Relaxed structures from a DFT study of Ar on Cu's site at the 1/2⟨110⟩ edge dislocation in Cu (Fm-3m)

They can include metastable forms and reference structures, such as a clean host or a free molecule. Learned potentials proposed many of the starting structures, and made any amorphous part.

The defect in the dipole's cell (ArCu743), relaxed in PBEsol with the first 496 atoms held:
744
Lattice="39.2928 0 0 0.0652 24.6673 2.1821 0 0 8.7284" pbc="T T T"
Cu 5.089 1.185 0.643
Cu 7.713 1.241 0.63
Cu 12.999 1.242 0.629
Cu 15.63 1.194 0.639
Cu 10.354 1.254 0.627
Cu 18.799 7.198 0.646
Cu 26.096 0.787 0.714
Cu 23.487 0.863 0.704
Cu 20.872 0.974 0.684
Cu 2.47 1.083 0.664
Cu 18.251 1.096 0.66
Cu 4.413 7.314 0.707
Cu 16.393 7.328 0.745
Cu 6.801 7.376 0.841
Cu 14.007 7.36 0.882
Cu 9.194 7.347 0.952
Cu 11.606 7.337 0.968
Cu 11.69 3.262 1.247
Cu 1.09 3.043 1.344
Cu 19.637 3.057 1.338
Cu 3.714 3.163 1.313
Cu 6.355 3.248 1.277
Cu 14.358 3.248 1.267
Cu 17.007 3.177 1.303
Cu 9.016 3.266 1.251
Cu 25.071 9.005 1.345
Cu 27.552 8.967 1.328
Cu 27.433 2.8 1.384
Cu 30.016 2.782 1.385
Cu 32.599 2.797 1.386
Cu 22.25 2.94 1.364
Cu 24.846 2.852 1.379
Cu 37.776 2.931 1.367
Cu 22.6 9.085 1.366
Cu 20.147 9.207 1.397
Cu 3.089 9.328 1.43
Cu 17.708 9.346 1.448
Cu 22.742 15.31 1.433
Cu 5.526 9.432 1.498
Cu 15.269 9.433 1.52
Cu 20.303 15.45 1.482
Cu 15.375 15.643 1.532
Cu 17.848 15.568 1.511
Cu 7.921 15.679 1.546
Cu 12.893 15.679 1.548
Cu 10.399 9.442 1.607
Cu 12.832 9.444 1.587
Cu 7.966 9.455 1.571
Cu 10.407 15.689 1.554
Cu 10.356 5.27 1.825
Cu 13.034 5.269 1.841
Cu 4.961 5.233 1.935
Cu 15.742 5.24 1.909
Cu 7.671 5.276 1.856
Cu 21.044 5.02 2.031
Cu 38.989 5.01 2.039
Cu 2.3 5.124 2.001
Cu 18.425 5.138 1.986
Cu 28.745 4.833 2.072
Cu 31.298 4.831 2.073
Cu 23.625 4.925 2.056
Cu 26.189 4.862 2.068
Cu 33.853 4.858 2.071
Cu 36.414 4.918 2.061
Cu 23.883 11.112 2.106
Cu 26.346 11.054 2.075
Cu 21.429 11.22 2.137
Cu 24.061 17.325 2.143
Cu 18.982 11.357 2.171
Cu 4.266 11.46 2.203
Cu 6.72 11.522 2.248
Cu 16.533 11.468 2.212
Cu 21.652 17.459 2.234
Cu 24.803 23.457 2.235
Cu 22.181 23.559 2.213
Cu 19.561 23.681 2.189
Cu 3.9 23.779 2.171
Cu 16.947 23.789 2.17
Cu 6.506 23.856 2.16
Cu 9.114 23.892 2.158
Cu 11.727 23.894 2.159
Cu 14.338 23.862 2.16
Cu 9.175 11.532 2.286
Cu 11.625 11.528 2.291
Cu 14.078 11.518 2.26
Cu 19.193 17.585 2.266
Cu 6.636 17.729 2.274
Cu 14.188 17.732 2.275
Cu 16.699 17.677 2.273
Cu 9.154 17.755 2.276
Cu 11.671 17.755 2.277
Cu 3.779 1.138 2.835
Cu 6.399 1.22 2.817
Cu 14.316 1.224 2.814
Cu 16.941 1.15 2.831
Cu 9.031 1.251 2.81
Cu 11.678 1.251 2.809
Cu 24.998 6.94 2.784
Cu 27.512 6.899 2.781
Cu 30.03 6.886 2.78
Cu 32.547 6.896 2.782
Cu 35.064 6.934 2.784
Cu 22.495 7.017 2.787
Cu 37.572 7.008 2.784
Cu 0.765 7.115 2.794
Cu 20.02 7.13 2.805
Cu 3.209 7.248 2.841
Cu 25.143 13.148 2.826
Cu 24.791 0.82 2.893
Cu 27.4 0.765 2.898
Cu 22.18 0.915 2.877
Cu 19.562 1.036 2.854
Cu 17.591 7.269 2.869
Cu 22.69 13.235 2.871
Cu 20.244 13.369 2.907
Cu 17.794 13.494 2.938
Cu 5.608 7.36 2.953
Cu 15.2 7.36 2.996
Cu 5.47 13.57 2.965
Cu 7.936 13.607 2.993
Cu 10.403 13.612 3.007
Cu 12.869 13.604 2.997
Cu 15.334 13.572 2.97
Cu 20.692 19.578 3.042
Cu 18.099 19.684 3.009
Cu 7.864 19.8 2.985
Cu 10.417 19.815 2.985
Cu 12.971 19.803 2.987
Cu 15.529 19.76 2.993
Cu 12.81 7.347 3.118
Cu 7.995 7.365 3.088
Cu 23.334 19.458 3.099
Cu 10.399 7.336 3.155
Cu 7.683 3.263 3.444
Cu 10.353 3.264 3.428
Cu 13.026 3.259 3.437
Cu 20.946 2.996 3.534
Cu 39.077 2.984 3.539
Cu 2.4 3.104 3.512
Cu 18.324 3.12 3.504
Cu 5.032 3.214 3.477
Cu 15.685 3.222 3.467
Cu 23.833 9.04 3.537
Cu 26.311 8.982 3.518
Cu 28.795 8.958 3.506
Cu 26.14 2.821 3.565
Cu 28.725 2.787 3.567
Cu 31.308 2.786 3.568
Cu 23.549 2.892 3.555
Cu 36.479 2.884 3.558
Cu 21.371 9.142 3.562
Cu 1.87 9.259 3.587
Cu 18.926 9.278 3.602
Cu 4.307 9.389 3.643
Cu 23.96 15.253 3.582
Cu 21.523 15.38 3.643
Cu 14.05 9.445 3.74
Cu 16.489 9.4 3.664
Cu 6.747 9.452 3.719
Cu 19.077 15.513 3.68
Cu 16.613 15.611 3.704
Cu 6.678 15.664 3.721
Cu 9.164 15.687 3.733
Cu 11.65 15.686 3.735
Cu 14.135 15.665 3.723
Cu 22.108 21.536 3.732
Cu 19.487 21.659 3.703
Cu 6.545 21.821 3.673
Cu 14.296 21.827 3.674
Cu 16.885 21.76 3.683
Cu 9.128 21.856 3.671
Cu 11.711 21.858 3.672
Cu 9.183 9.448 3.778
Cu 11.615 9.441 3.786
Cu 24.745 21.429 3.769
Cu 9.018 5.274 4.016
Cu 11.693 5.269 4.009
Cu 17.093 5.196 4.133
Cu 6.315 5.265 4.074
Cu 14.385 5.262 4.051
Cu 24.909 4.889 4.246
Cu 35.132 4.884 4.25
Cu 22.338 4.968 4.228
Cu 37.699 4.961 4.234
Cu 0.993 5.065 4.204
Cu 19.741 5.077 4.194
Cu 3.622 5.183 4.154
Cu 27.468 4.844 4.253
Cu 30.021 4.828 4.255
Cu 32.575 4.841 4.255
Cu 25.114 11.077 4.273
Cu 22.654 11.16 4.304
Cu 20.205 11.288 4.336
Cu 5.203 23.822 4.347
Cu 15.642 23.831 4.346
Cu 7.809 23.879 4.34
Cu 10.42 23.897 4.341
Cu 13.033 23.882 4.341
Cu 17.758 11.419 4.373
Cu 5.492 11.499 4.407
Cu 15.305 11.501 4.418
Cu 22.862 17.388 4.38
Cu 20.428 17.526 4.438
Cu 26.115 23.425 4.424
Cu 23.492 23.503 4.407
Cu 20.87 23.62 4.383
Cu 18.253 23.739 4.361
Cu 7.948 11.531 4.452
Cu 10.4 11.53 4.475
Cu 12.851 11.526 4.461
Cu 17.949 17.636 4.453
Cu 7.895 17.745 4.457
Cu 12.93 17.747 4.459
Cu 15.445 17.709 4.456
Cu 10.413 17.758 4.459
Cu 20.872 0.974 5.048
Cu 2.47 1.083 5.029
Cu 18.251 1.096 5.024
Cu 5.089 1.185 5.007
Cu 7.713 1.241 4.994
Cu 12.999 1.242 4.993
Cu 15.63 1.194 5.003
Cu 10.354 1.254 4.991
Cu 26.254 6.915 4.964
Cu 28.771 6.889 4.962
Cu 31.288 6.888 4.963
Cu 33.806 6.911 4.966
Cu 23.744 6.974 4.967
Cu 36.32 6.966 4.966
Cu 21.253 7.069 4.975
Cu 38.819 7.058 4.969
Cu 1.993 7.179 4.992
Cu 18.799 7.198 5.011
Cu 23.916 13.183 5.031
Cu 26.096 0.787 5.079
Cu 23.487 0.863 5.068
Cu 4.413 7.314 5.071
Cu 16.393 7.328 5.109
Cu 21.467 13.3 5.072
Cu 19.02 13.436 5.105
Cu 16.565 13.54 5.136
Cu 6.801 7.376 5.206
Cu 14.007 7.36 5.246
Cu 6.703 13.594 5.162
Cu 9.17 13.612 5.185
Cu 11.636 13.61 5.187
Cu 14.101 13.593 5.167
Cu 22.005 19.517 5.248
Cu 19.391 19.634 5.205
Cu 16.812 19.727 5.182
Cu 6.586 19.781 5.169
Cu 9.141 19.811 5.166
Cu 11.694 19.812 5.167
Cu 14.249 19.785 5.171
Cu 9.194 7.347 5.316
Cu 11.606 7.337 5.332
Cu 24.681 19.411 5.322
Cu 6.355 3.248 5.641
Cu 14.358 3.248 5.632
Cu 9.016 3.266 5.615
Cu 11.69 3.262 5.612
Cu 27.433 2.8 5.749
Cu 22.25 2.94 5.728
Cu 24.846 2.852 5.743
Cu 37.776 2.931 5.731
Cu 1.09 3.043 5.708
Cu 19.637 3.057 5.702
Cu 3.714 3.163 5.677
Cu 17.007 3.177 5.668
Cu 25.071 9.005 5.709
Cu 27.552 8.967 5.693
Cu 22.6 9.085 5.73
Cu 30.016 2.782 5.75
Cu 32.599 2.797 5.75
Cu 20.147 9.207 5.761
Cu 3.089 9.328 5.794
Cu 17.708 9.346 5.812
Cu 22.742 15.31 5.798
Cu 20.303 15.45 5.846
Cu 5.526 9.432 5.862
Cu 15.269 9.433 5.884
Cu 7.966 9.455 5.936
Cu 15.375 15.643 5.896
Cu 17.848 15.568 5.875
Cu 7.921 15.679 5.91
Cu 10.407 15.689 5.918
Cu 12.893 15.679 5.912
Cu 23.424 21.477 5.933
Cu 20.795 21.598 5.898
Cu 18.184 21.713 5.874
Cu 5.251 21.791 5.859
Cu 7.837 21.843 5.854
Cu 13.003 21.847 5.855
Cu 15.589 21.798 5.86
Cu 10.42 21.861 5.854
Cu 10.399 9.442 5.971
Cu 12.832 9.444 5.951
Cu 7.671 5.276 6.22
Cu 10.356 5.27 6.189
Cu 13.034 5.268 6.205
Cu 18.425 5.138 6.35
Cu 4.961 5.233 6.299
Cu 15.742 5.24 6.273
Cu 28.745 4.833 6.436
Cu 31.298 4.831 6.437
Cu 23.625 4.925 6.421
Cu 26.189 4.862 6.432
Cu 33.853 4.858 6.435
Cu 36.414 4.918 6.425
Cu 21.044 5.02 6.395
Cu 38.989 5.01 6.403
Cu 2.3 5.124 6.365
Cu 26.346 11.054 6.439
Cu 23.883 11.112 6.471
Cu 21.429 11.22 6.501
Cu 18.982 11.357 6.535
Cu 24.061 17.325 6.507
Cu 3.9 23.779 6.536
Cu 16.947 23.789 6.534
Cu 6.506 23.856 6.524
Cu 9.114 23.892 6.523
Cu 11.727 23.894 6.523
Cu 14.338 23.862 6.525
Cu 4.266 11.46 6.567
Cu 6.72 11.522 6.612
Cu 9.175 11.532 6.65
Cu 14.078 11.518 6.624
Cu 16.533 11.468 6.577
Cu 21.652 17.459 6.599
Cu 19.193 17.585 6.631
Cu 6.636 17.729 6.638
Cu 14.188 17.732 6.639
Cu 16.699 17.677 6.637
Cu 9.154 17.755 6.641
Cu 11.671 17.755 6.642
Cu 24.803 23.457 6.599
Cu 22.181 23.559 6.577
Cu 19.561 23.681 6.553
Cu 11.625 11.528 6.655
Cu 24.998 6.94 7.148
Cu 27.512 6.899 7.145
Cu 30.03 6.886 7.144
Cu 32.547 6.896 7.146
Cu 35.064 6.934 7.148
Cu 37.572 7.008 7.148
Cu 22.18 0.915 7.241
Cu 19.562 1.036 7.218
Cu 3.779 1.138 7.199
Cu 6.399 1.22 7.181
Cu 14.316 1.224 7.178
Cu 16.941 1.15 7.195
Cu 9.031 1.251 7.173
Cu 11.678 1.251 7.173
Cu 22.495 7.017 7.151
Cu 0.765 7.115 7.157
Cu 20.02 7.13 7.168
Cu 3.209 7.248 7.204
Cu 17.591 7.269 7.233
Cu 25.143 13.148 7.19
Cu 22.69 13.235 7.235
Cu 24.791 0.82 7.256
Cu 27.4 0.765 7.262
Cu 5.608 7.36 7.316
Cu 20.244 13.369 7.271
Cu 17.794 13.494 7.303
Cu 5.47 13.57 7.33
Cu 15.334 13.572 7.334
Cu 7.864 19.8 7.349
Cu 10.417 19.815 7.349
Cu 15.2 7.36 7.36
Cu 7.936 13.607 7.357
Cu 10.403 13.612 7.371
Cu 12.869 13.604 7.362
Cu 20.692 19.578 7.406
Cu 18.099 19.684 7.374
Cu 12.971 19.803 7.351
Cu 15.529 19.76 7.357
Cu 10.399 7.336 7.519
Cu 12.809 7.347 7.482
Cu 7.995 7.365 7.452
Cu 23.334 19.458 7.463
Cu 5.032 3.214 7.841
Cu 15.685 3.222 7.83
Cu 7.683 3.263 7.808
Cu 10.353 3.264 7.792
Cu 13.026 3.259 7.801
Cu 26.14 2.821 7.929
Cu 28.725 2.787 7.931
Cu 31.308 2.786 7.932
Cu 23.549 2.892 7.919
Cu 36.479 2.884 7.921
Cu 20.946 2.996 7.898
Cu 39.077 2.984 7.902
Cu 2.4 3.104 7.875
Cu 18.324 3.12 7.868
Cu 23.833 9.04 7.901
Cu 26.311 8.982 7.882
Cu 28.795 8.958 7.869
Cu 21.371 9.142 7.926
Cu 23.96 15.253 7.947
Cu 1.87 9.259 7.951
Cu 18.926 9.278 7.965
Cu 4.307 9.389 8.007
Cu 16.489 9.4 8.028
Cu 21.523 15.379 8.007
Cu 19.077 15.513 8.045
Cu 6.545 21.821 8.037
Cu 14.296 21.827 8.038
Cu 16.885 21.76 8.048
Cu 9.128 21.856 8.036
Cu 11.711 21.858 8.036
Cu 9.183 9.448 8.142
Cu 14.05 9.445 8.104
Cu 6.747 9.452 8.083
Cu 16.613 15.611 8.069
Cu 6.678 15.664 8.086
Cu 9.164 15.687 8.098
Cu 11.65 15.686 8.099
Cu 14.135 15.665 8.088
Cu 24.745 21.429 8.134
Cu 22.108 21.536 8.097
Cu 19.487 21.659 8.067
Cu 11.615 9.441 8.15
Cu 6.315 5.265 8.438
Cu 9.018 5.274 8.38
Cu 11.693 5.269 8.373
Cu 14.385 5.262 8.414
Cu 3.622 5.183 8.518
Cu 17.093 5.196 8.497
Cu 27.468 4.844 8.616
Cu 30.021 4.828 8.618
Cu 32.575 4.841 8.619
Cu 24.909 4.889 8.609
Cu 35.132 4.884 8.613
Cu 22.338 4.968 8.592
Cu 37.699 4.961 8.597
Cu 0.993 5.065 8.568
Cu 19.741 5.077 8.558
Cu 25.114 11.077 8.637
Cu 22.654 11.16 8.668
Cu 20.205 11.288 8.699
Cu 17.758 11.419 8.737
Cu 22.862 17.388 8.744
Cu 20.87 23.62 8.748
Cu 18.253 23.739 8.725
Cu 5.203 23.822 8.711
Cu 15.642 23.831 8.711
Cu 7.809 23.879 8.705
Cu 10.42 23.897 8.706
Cu 13.033 23.882 8.706
Cu 5.492 11.499 8.771
Cu 7.948 11.531 8.816
Cu 10.4 11.53 8.839
Cu 12.851 11.526 8.825
Cu 15.305 11.501 8.782
Cu 20.428 17.526 8.803
Cu 17.949 17.636 8.818
Cu 7.895 17.745 8.822
Cu 12.93 17.747 8.823
Cu 15.445 17.709 8.821
Cu 10.413 17.758 8.824
Cu 26.115 23.425 8.789
Cu 23.492 23.503 8.771
Cu 26.254 6.915 9.328
Cu 28.771 6.889 9.326
Cu 31.288 6.888 9.327
Cu 33.806 6.911 9.329
Cu 23.744 6.974 9.331
Cu 36.32 6.966 9.33
Cu 21.253 7.069 9.338
Cu 38.819 7.058 9.332
Cu 1.993 7.179 9.356
Cu 23.916 13.183 9.396
Cu 21.467 13.3 9.436
Cu 19.02 13.436 9.47
Cu 16.565 13.54 9.501
Cu 6.703 13.594 9.527
Cu 9.17 13.612 9.549
Cu 14.101 13.593 9.532
Cu 16.812 19.727 9.546
Cu 6.586 19.781 9.534
Cu 9.141 19.811 9.531
Cu 11.694 19.812 9.532
Cu 14.249 19.785 9.536
Cu 11.636 13.61 9.552
Cu 22.005 19.517 9.613
Cu 19.391 19.634 9.57
Cu 24.681 19.411 9.687
Cu 18.184 21.713 10.239
Cu 5.251 21.791 10.224
Cu 7.837 21.843 10.218
Cu 13.003 21.847 10.22
Cu 15.589 21.798 10.224
Cu 10.42 21.861 10.219
Cu 23.424 21.477 10.297
Cu 20.795 21.598 10.263
Cu 28.699 0.758 0.719
Cu 31.315 0.755 0.714
Cu 33.925 0.79 0.708
Cu 36.531 0.861 0.7
Cu 39.151 0.971 0.688
Cu 30.036 8.952 1.322
Cu 32.524 8.957 1.33
Cu 35.008 8.991 1.345
Cu 35.184 2.849 1.38
Cu 37.484 9.069 1.362
Cu 0.649 9.189 1.385
Cu 34.928 15.131 1.414
Cu 25.178 15.215 1.363
Cu 37.361 15.294 1.438
Cu 0.518 15.432 1.481
Cu 2.973 15.556 1.509
Cu 5.442 15.639 1.529
Cu 28.834 17.301 1.917
Cu 31.244 17.3 1.919
Cu 26.441 17.28 2.006
Cu 28.811 11.033 2.053
Cu 31.275 11.024 2.057
Cu 33.743 11.034 2.081
Cu 36.21 11.088 2.11
Cu 38.666 11.201 2.134
Cu 33.622 17.212 2.115
Cu 1.819 11.339 2.163
Cu 36.095 17.318 2.229
Cu 38.494 17.452 2.229
Cu 27.424 23.408 2.249
Cu 32.702 23.414 2.236
Cu 35.335 23.463 2.221
Cu 37.985 23.577 2.219
Cu 1.296 23.675 2.192
Cu 1.652 17.574 2.265
Cu 4.136 17.669 2.271
Cu 30.053 23.406 2.256
Cu 27.596 13.117 2.782
Cu 30.047 13.111 2.766
Cu 32.497 13.099 2.791
Cu 30.01 0.75 2.898
Cu 32.622 0.765 2.894
Cu 35.229 0.817 2.886
Cu 37.837 0.906 2.874
Cu 1.164 1.026 2.86
Cu 34.956 13.1 2.854
Cu 37.411 13.215 2.876
Cu 0.564 13.352 2.903
Cu 3.013 13.481 2.934
Cu 0.167 19.572 3.037
Cu 2.748 19.676 3.01
Cu 5.31 19.755 2.992
Cu 36.841 19.467 3.131
Cu 26.031 19.383 3.18
Cu 28.714 19.374 3.227
Cu 31.364 19.373 3.232
Cu 34.091 19.374 3.164
Cu 31.28 8.953 3.506
Cu 33.766 8.97 3.519
Cu 36.248 9.025 3.535
Cu 26.397 15.198 3.507
Cu 28.83 15.198 3.456
Cu 31.263 15.191 3.464
Cu 33.701 15.164 3.538
Cu 33.891 2.819 3.565
Cu 38.715 9.125 3.553
Cu 36.147 15.228 3.601
Cu 38.592 15.36 3.644
Cu 1.744 15.499 3.676
Cu 4.205 15.603 3.702
Cu 35.392 21.422 3.739
Cu 38.056 21.542 3.741
Cu 1.368 21.652 3.707
Cu 3.961 21.752 3.685
Cu 27.392 21.386 3.803
Cu 30.051 21.386 3.818
Cu 32.721 21.388 3.78
Cu 27.632 17.29 4.131
Cu 30.034 17.303 4.088
Cu 27.578 11.04 4.244
Cu 30.043 11.03 4.233
Cu 32.509 11.027 4.249
Cu 32.425 17.281 4.154
Cu 34.977 11.05 4.282
Cu 37.439 11.139 4.303
Cu 0.598 11.269 4.328
Cu 25.25 17.287 4.258
Cu 34.859 17.278 4.271
Cu 3.042 11.405 4.364
Cu 37.299 17.373 4.372
Cu 0.422 17.513 4.432
Cu 2.891 17.625 4.45
Cu 28.743 23.398 4.434
Cu 31.389 23.399 4.427
Cu 34.026 23.43 4.403
Cu 36.65 23.497 4.392
Cu 39.283 23.618 4.388
Cu 2.599 23.729 4.365
Cu 5.386 17.704 4.454
Cu 39.144 0.963 5.048
Cu 26.369 13.126 4.984
Cu 28.82 13.113 4.95
Cu 31.271 13.108 4.956
Cu 33.725 13.108 4.998
Cu 36.183 13.163 5.039
Cu 28.702 0.754 5.08
Cu 31.314 0.756 5.078
Cu 33.927 0.79 5.073
Cu 36.535 0.861 5.064
Cu 38.637 13.276 5.07
Cu 1.789 13.42 5.101
Cu 4.242 13.531 5.131
Cu 38.16 19.509 5.238
Cu 1.461 19.624 5.204
Cu 4.03 19.718 5.181
Cu 35.435 19.411 5.34
Cu 27.379 19.374 5.392
Cu 30.046 19.376 5.417
Cu 32.706 19.392 5.351
Cu 30.042 15.197 5.633
Cu 35.184 2.85 5.744
Cu 30.035 8.95 5.685
Cu 32.524 8.956 5.694
Cu 35.009 8.989 5.711
Cu 37.484 9.068 5.725
Cu 0.651 9.185 5.748
Cu 25.177 15.214 5.726
Cu 27.613 15.195 5.657
Cu 32.478 15.185 5.677
Cu 34.921 15.203 5.755
Cu 37.377 15.275 5.802
Cu 0.524 15.432 5.844
Cu 2.974 15.555 5.872
Cu 5.442 15.639 5.893
Cu 34.062 21.443 5.92
Cu 36.717 21.474 5.909
Cu 0.061 21.592 5.903
Cu 2.664 21.704 5.877
Cu 26.065 21.4 5.97
Cu 28.722 21.384 5.993
Cu 31.389 21.392 5.989
Cu 28.829 17.302 6.276
Cu 31.233 17.299 6.288
Cu 33.619 17.296 6.304
Cu 28.809 11.031 6.417
Cu 31.271 11.017 6.417
Cu 33.743 11.033 6.443
Cu 26.439 17.279 6.37
Cu 36.111 17.286 6.423
Cu 36.21 11.088 6.471
Cu 38.671 11.19 6.494
Cu 1.821 11.337 6.527
Cu 38.498 17.447 6.594
Cu 1.654 17.571 6.623
Cu 4.136 17.669 6.634
Cu 27.426 23.406 6.612
Cu 30.064 23.397 6.613
Cu 32.706 23.416 6.605
Cu 35.346 23.463 6.587
Cu 37.961 23.551 6.569
Cu 1.292 23.672 6.557
Cu 27.594 13.116 7.146
Cu 30.041 13.104 7.128
Cu 32.486 13.075 7.146
Cu 37.841 0.913 7.241
Cu 1.162 1.025 7.22
Cu 34.956 13.112 7.196
Cu 37.423 13.185 7.231
Cu 30.004 0.755 7.264
Cu 32.623 0.768 7.257
Cu 35.229 0.822 7.251
Cu 0.569 13.346 7.268
Cu 3.014 13.48 7.298
Cu 36.891 19.47 7.415
Cu 0.177 19.569 7.405
Cu 33.958 19.558 7.448
Cu 2.75 19.674 7.373
Cu 5.31 19.755 7.356
Cu 26.032 19.382 7.544
Cu 28.716 19.374 7.589
Cu 31.382 19.374 7.594
Cu 28.826 15.197 7.822
Cu 31.252 15.172 7.823
Cu 33.891 2.821 7.93
Cu 31.28 8.952 7.871
Cu 33.767 8.969 7.884
Cu 36.248 9.024 7.899
Cu 38.716 9.123 7.918
Cu 33.681 15.116 7.874
Cu 26.395 15.198 7.87
Cu 36.168 15.167 7.95
Cu 38.598 15.345 8.002
Cu 1.747 15.496 8.043
Cu 3.96 21.752 8.048
Cu 4.206 15.603 8.065
Cu 35.416 21.433 8.114
Cu 38.047 21.542 8.093
Cu 1.365 21.651 8.071
Cu 27.391 21.387 8.165
Cu 30.048 21.387 8.175
Cu 32.679 21.434 8.187
Cu 30.01 17.306 8.449
Cu 32.371 17.241 8.495
Cu 27.626 17.292 8.497
Cu 27.578 11.04 8.609
Cu 30.042 11.025 8.597
Cu 32.509 11.023 8.613
Cu 34.978 11.052 8.641
Cu 25.248 17.287 8.622
Ar 34.858 17.561 8.629
Cu 37.441 11.135 8.667
Cu 0.598 11.268 8.693
Cu 3.042 11.405 8.728
Cu 37.37 17.343 8.745
Cu 39.277 23.615 8.747
Cu 2.597 23.729 8.727
Cu 0.454 17.515 8.799
Cu 2.899 17.626 8.814
Cu 5.388 17.704 8.818
Cu 28.74 23.4 8.796
Cu 31.37 23.416 8.799
Cu 34.033 23.432 8.774
Cu 36.658 23.514 8.762
Cu 26.37 13.127 9.349
Cu 28.822 13.113 9.316
Cu 31.269 13.1 9.32
Cu 33.725 13.095 9.36
Cu 36.187 13.146 9.406
Cu 38.635 13.28 9.438
Cu 1.787 13.42 9.466
Cu 4.24 13.532 9.496
Cu 4.031 19.719 9.546
Cu 38.136 19.516 9.608
Cu 1.461 19.628 9.571
Cu 27.375 19.375 9.756
Cu 30.034 19.377 9.778
Cu 32.655 19.385 9.787
Cu 35.54 19.599 9.8
Cu 27.613 15.196 10.022
Cu 30.047 15.197 10.001
Cu 32.484 15.174 10.029
Cu 2.666 21.706 10.241
Cu 26.065 21.401 10.334
Cu 34.023 21.416 10.316
Cu 36.781 21.546 10.31
Cu 0.069 21.597 10.266
Cu 28.717 21.388 10.358
Cu 31.356 21.405 10.366
